Relaxed structures: Pnma CaSc2O4(001) on P213 FeSi(100)

2 cells of CaSc2O4(001) on 3 of FeSi(100), with [010] along [011]; the film is strained by −0.9% and −1.0% in the plane and +0.7% along its normal. The learned potential PET-MAD placed the film on the substrate, for up to three pairs of terminations. DFT then relaxed up to 6 Å on each side of the interface, with the rest of the substrate held and the rest of the film rigid, and the same atoms of each slab alone.

The interface (16 Ca, 66 Fe, 64 O, 32 Sc and 66 Si atoms), relaxed in r2SCAN+rVV10:
244
Lattice="4.3987 4.3987 0 -8.7973 4.3987 0 0 0 60.48" pbc="T T F"
Si -0.514 1.784 7.537
Si -4.913 6.183 7.537
Si -0.514 6.183 7.537
Fe -2.708 2.608 7.571
Fe 1.69 2.608 7.571
Fe -2.708 7.007 7.571
Si -6.999 4.802 8.203
Si -2.601 4.802 8.203
Si 1.798 4.802 8.203
Fe -4.859 3.939 8.414
Fe -0.46 3.939 8.414
Fe 3.938 3.939 8.414
Fe 0.479 1.694 9.644
Fe -3.919 6.093 9.644
Fe 0.479 6.093 9.644
Si -1.795 2.604 9.681
Si 2.604 2.604 9.681
Si -1.795 7.003 9.681
Si -3.997 3.992 10.507
Si 0.401 3.992 10.507
Si -3.997 8.391 10.507
Fe -6.106 4.891 10.6
Fe -1.707 4.891 10.6
Fe 2.691 4.892 10.6
Fe -2.693 2.692 11.798
Fe 1.706 2.692 11.798
Fe -2.693 7.091 11.798
Si -0.408 1.797 11.895
Si -4.806 6.195 11.895
Si -0.408 6.195 11.895
Si -6.999 4.8 12.691
Si -2.601 4.8 12.691
Si 1.798 4.8 12.691
Fe -4.895 3.902 12.786
Fe -0.497 3.902 12.786
Fe 3.902 3.902 12.786
Fe 0.497 1.703 13.992
Fe -3.902 6.101 13.992
Fe 0.497 6.101 13.992
Si -1.798 2.601 14.087
Si 2.601 2.601 14.087
Si -1.798 6.999 14.087
Si -3.997 3.997 14.89
Si 0.401 3.997 14.89
Si -3.997 8.396 14.89
Fe -6.101 4.895 14.985
Fe -1.703 4.895 14.985
Fe 2.696 4.895 14.985
Fe -2.696 2.696 16.191
Fe 1.703 2.696 16.191
Fe -2.696 7.095 16.191
Si -0.401 1.798 16.287
Si -4.8 6.197 16.287
Si -0.401 6.197 16.287
Si -6.999 4.8 17.089
Si -2.601 4.8 17.089
Si 1.798 4.8 17.089
Fe -4.895 3.902 17.184
Fe -0.497 3.902 17.184
Fe 3.902 3.902 17.184
Fe 0.497 1.703 18.391
Fe -3.902 6.101 18.391
Fe 0.497 6.101 18.391
Si -1.798 2.601 18.486
Si 2.601 2.601 18.486
Si -1.798 6.999 18.486
Si -3.997 3.997 19.289
Si 0.401 3.997 19.289
Si -3.997 8.396 19.289
Fe -6.101 4.895 19.384
Fe -1.703 4.895 19.384
Fe 2.696 4.895 19.384
Fe -2.696 2.696 20.59
Fe 1.703 2.696 20.59
Fe -2.696 7.095 20.59
Si -0.401 1.798 20.685
Si -4.8 6.197 20.685
Si -0.401 6.197 20.685
Si -6.999 4.8 21.488
Si -2.601 4.8 21.488
Si 1.798 4.8 21.488
Fe -4.895 3.902 21.583
Fe -0.497 3.902 21.583
Fe 3.902 3.902 21.583
Fe 0.497 1.703 22.789
Fe -3.902 6.101 22.789
Fe 0.497 6.101 22.789
Si -1.798 2.601 22.885
Si 2.601 2.601 22.885
Si -1.798 6.999 22.885
Si -3.997 3.997 23.687
Si 0.401 3.997 23.687
Si -3.997 8.396 23.687
Fe -6.101 4.895 23.782
Fe -1.703 4.895 23.782
Fe 2.696 4.895 23.782
Fe -2.696 2.696 24.989
Fe 1.703 2.696 24.989
Fe -2.696 7.095 24.989
Si -0.401 1.798 25.084
Si -4.8 6.197 25.084
Si -0.401 6.197 25.084
Si -6.998 4.804 25.896
Si -2.607 4.8 25.891
Si 1.789 4.792 25.889
Fe -4.894 3.904 25.977
Fe -0.493 3.902 25.976
Fe -4.89 8.301 25.972
Fe 0.494 1.71 27.189
Fe -3.901 6.1 27.181
Fe 0.487 6.095 27.172
Si -1.804 2.607 27.262
Si 2.608 2.613 27.292
Si -1.803 7.015 27.286
Si -4.006 3.987 28.115
Si 0.395 4 28.139
Fe -1.711 4.9 28.134
Fe 2.68 4.894 28.131
Si -3.979 8.393 28.085
Fe -6.089 4.911 28.164
Fe -2.691 2.618 29.332
Fe 1.728 2.685 29.391
Fe -2.708 7.043 29.384
Si -0.395 1.775 29.516
Si -0.436 6.198 29.525
Si -4.835 6.144 29.68
Fe 3.932 3.957 30.239
Si -7.056 4.807 30.224
Si -2.718 4.825 30.177
Si 1.736 4.865 30.299
Fe -0.65 3.894 30.418
Fe -4.875 3.968 30.437
O 0.748 4.878 31.82
O -1.383 2.9 32.012
O -4.565 3.567 32.439
Ca 0.035 1.253 32.635
Ca 2.277 3.336 32.705
O -2.355 5.808 32.798
Sc -6.55 3.378 32.922
Sc -3.051 2.271 33.007
Sc -4.307 5.542 32.982
Sc -0.903 4.473 33.14
O -4.275 7.695 33.244
O -6.455 5.514 33.336
O 2.629 5.27 34.022
O 0.45 3.075 34.1
O -2.322 3.587 34.52
O -0.043 5.845 34.518
O -6.505 3.382 35.035
O -4.306 5.562 35.055
Sc -0.976 2.282 35.474
Sc 1.227 4.493 35.474
Sc -6.396 5.462 35.455
Sc -4.184 7.66 35.457
Ca -4.224 3.318 35.932
Ca -2.033 5.535 35.899
O 2.63 3.068 36.148
O 0.413 0.856 36.153
O -2.448 1.56 36.684
O -0.271 3.773 36.667
O -5.785 4.877 37.382
O -3.586 7.076 37.382
O -2.895 4.178 37.862
O -0.695 6.377 37.862
Ca 1.272 2.222 38.078
Ca 3.471 4.421 38.078
Sc -3.088 2.172 38.547
Sc -0.889 4.371 38.547
Sc -6.487 3.382 38.604
Sc -4.288 5.582 38.604
O -0.987 2.282 38.95
O 1.212 4.481 38.95
O -7.84 4.723 39.542
O -5.64 6.923 39.542
O -5.089 4.185 40.054
O -2.89 6.384 40.054
O -3.147 2.227 40.649
O -0.947 4.427 40.649
Sc -6.443 5.525 40.993
Sc -4.243 7.724 40.993
Sc -1.046 2.338 41.05
Sc 1.153 4.537 41.05
Ca -3.206 4.489 41.518
Ca -1.006 6.688 41.518
O 0.96 2.531 41.734
O 3.159 4.73 41.734
O -7.145 4.032 42.213
O -4.946 6.231 42.213
O -1.648 2.933 42.974
O 0.552 5.132 42.974
O -4.539 3.631 43.453
O -2.339 5.83 43.453
Ca 0.093 1.19 43.67
Ca 2.292 3.39 43.67
Sc -6.544 3.436 44.136
Sc -4.345 5.635 44.136
Sc -3.144 2.227 44.194
Sc -0.945 4.426 44.194
O -6.446 5.527 44.539
O -4.246 7.726 44.539
O 0.407 3.086 45.131
O 2.606 5.285 45.131
O -2.342 3.624 45.646
O -0.143 5.823 45.646
O -6.486 3.381 46.236
O -4.286 5.58 46.236
Sc -0.99 2.284 46.582
Sc 1.21 4.483 46.582
Sc -6.387 5.47 46.639
Sc -4.188 7.669 46.639
Ca -4.227 3.322 47.109
Ca -2.027 5.522 47.109
O 0.404 0.879 47.323
O 2.604 3.078 47.323
O -2.484 1.576 47.805
O -0.285 3.776 47.805
O -5.759 4.853 48.5
O -3.56 7.052 48.5
O -2.849 4.142 49.005
O -0.65 6.341 49.005
Ca 1.326 2.167 49.299
Ca 3.526 4.366 49.299
Sc -3.087 2.18 49.707
Sc -6.487 3.381 49.724
Sc -0.887 4.379 49.707
Sc -4.287 5.58 49.724
O -0.986 2.279 50.114
O 1.213 4.478 50.114
O -7.78 4.675 50.664
O -5.58 6.874 50.664
O -4.957 4.052 51.06
O -2.758 6.252 51.06
Sc -0.851 2.145 52.113
O -3.062 2.157 52.07
Sc 1.348 4.344 52.113
O -0.862 4.356 52.07
Sc -6.33 5.427 52.277
Sc -4.13 7.626 52.277
Ca -3.18 4.475 52.438
Ca -0.981 6.675 52.438
O 1.032 2.46 52.651
O 3.231 4.66 52.651
O -6.843 3.741 53.194
O -4.643 5.94 53.194

The strained slab of Pnma CaSc2O4(001) alone (16 Ca, 64 O and 32 Sc atoms), relaxed in r2SCAN+rVV10:
112
Lattice="4.3987 4.3987 0 -8.7973 4.3987 0 0 0 34.56" pbc="T T F"
O -1.638 2.48 6.675
O 0.562 4.679 6.675
O -4.758 3.401 7.217
O -2.558 5.599 7.218
Ca -0.181 1.023 7.426
Ca 2.019 3.223 7.426
Sc -3.323 1.967 7.604
Sc -1.123 4.166 7.605
Sc -4.448 5.29 7.748
Sc -2.249 7.489 7.748
O -6.651 5.294 7.816
O -4.452 7.493 7.812
O 0.244 2.798 8.8
O 2.443 4.997 8.8
O -2.567 3.409 9.205
O -0.368 5.609 9.205
O -4.564 5.406 9.754
O -2.365 7.606 9.754
Sc -1.273 2.114 10.148
Sc 0.927 4.313 10.148
Sc -6.663 5.306 10.167
Sc -4.463 7.504 10.169
Ca -4.458 3.1 10.58
Ca -2.258 5.299 10.579
O 0.166 0.676 10.851
O 2.365 2.875 10.851
O -2.74 1.381 11.366
O -0.54 3.581 11.366
O -6.068 4.71 12.068
O -3.869 6.91 12.068
O -3.178 4.011 12.547
O -0.978 6.21 12.547
Ca 0.989 2.055 12.763
Ca 3.188 4.255 12.763
Sc -3.371 2.005 13.232
Sc -1.172 4.204 13.232
Sc -4.571 5.415 13.29
Sc -2.372 7.614 13.29
O -1.271 2.115 13.635
O 0.929 4.314 13.635
O -8.123 4.557 14.227
O -5.923 6.756 14.227
O -5.372 4.018 14.74
O -3.173 6.217 14.74
O -3.43 2.06 15.334
O -1.23 4.26 15.334
Sc -1.329 2.171 15.736
Sc 0.87 4.37 15.736
Sc -6.726 5.358 15.678
Sc -4.526 7.557 15.678
Ca -3.489 4.322 16.203
Ca -1.29 6.521 16.203
O 0.677 2.364 16.419
O 2.876 4.564 16.419
O -7.428 3.865 16.898
O -5.229 6.064 16.898
O -1.931 2.766 17.659
O 0.269 4.965 17.659
O -4.822 3.464 18.138
O -2.622 5.663 18.138
Ca -0.191 1.023 18.355
Ca 2.009 3.223 18.355
Sc -4.628 5.468 18.821
Sc -2.428 7.668 18.821
Sc -3.427 2.06 18.88
Sc -1.228 4.259 18.88
O -6.729 5.36 19.224
O -4.529 7.559 19.224
O 0.124 2.919 19.816
O 2.323 5.118 19.816
O -2.625 3.457 20.331
O -0.426 5.656 20.331
O -4.569 5.414 20.922
O -2.37 7.613 20.922
Sc -1.273 2.117 21.268
Sc 0.927 4.316 21.268
Sc -6.67 5.303 21.324
Sc -4.471 7.502 21.324
Ca -4.51 3.155 21.794
Ca -2.311 5.355 21.794
O 0.121 0.712 22.008
O 2.321 2.912 22.008
O -2.768 1.409 22.491
O -0.568 3.609 22.491
O -6.042 4.686 23.186
O -3.843 6.886 23.186
O -3.132 3.975 23.69
O -0.933 6.174 23.69
Ca 1.043 2 23.984
Ca 3.242 4.199 23.984
Sc -3.37 2.013 24.392
Sc -1.17 4.213 24.392
Sc -4.57 5.413 24.41
Sc -2.371 7.612 24.41
O -1.27 2.112 24.8
O 0.93 4.311 24.8
O -8.063 4.508 25.349
O -5.864 6.707 25.349
O -5.24 3.885 25.746
O -3.041 6.085 25.746
O -3.345 1.99 26.755
Sc -1.134 1.978 26.799
O -1.145 4.189 26.755
Sc 1.065 4.178 26.799
Sc -6.613 5.26 26.962
Sc -4.413 7.459 26.962
Ca -3.463 4.308 27.123
Ca -1.264 6.508 27.123
O 0.749 2.293 27.336
O 2.948 4.493 27.336
O -7.126 3.574 27.879
O -4.926 5.773 27.879
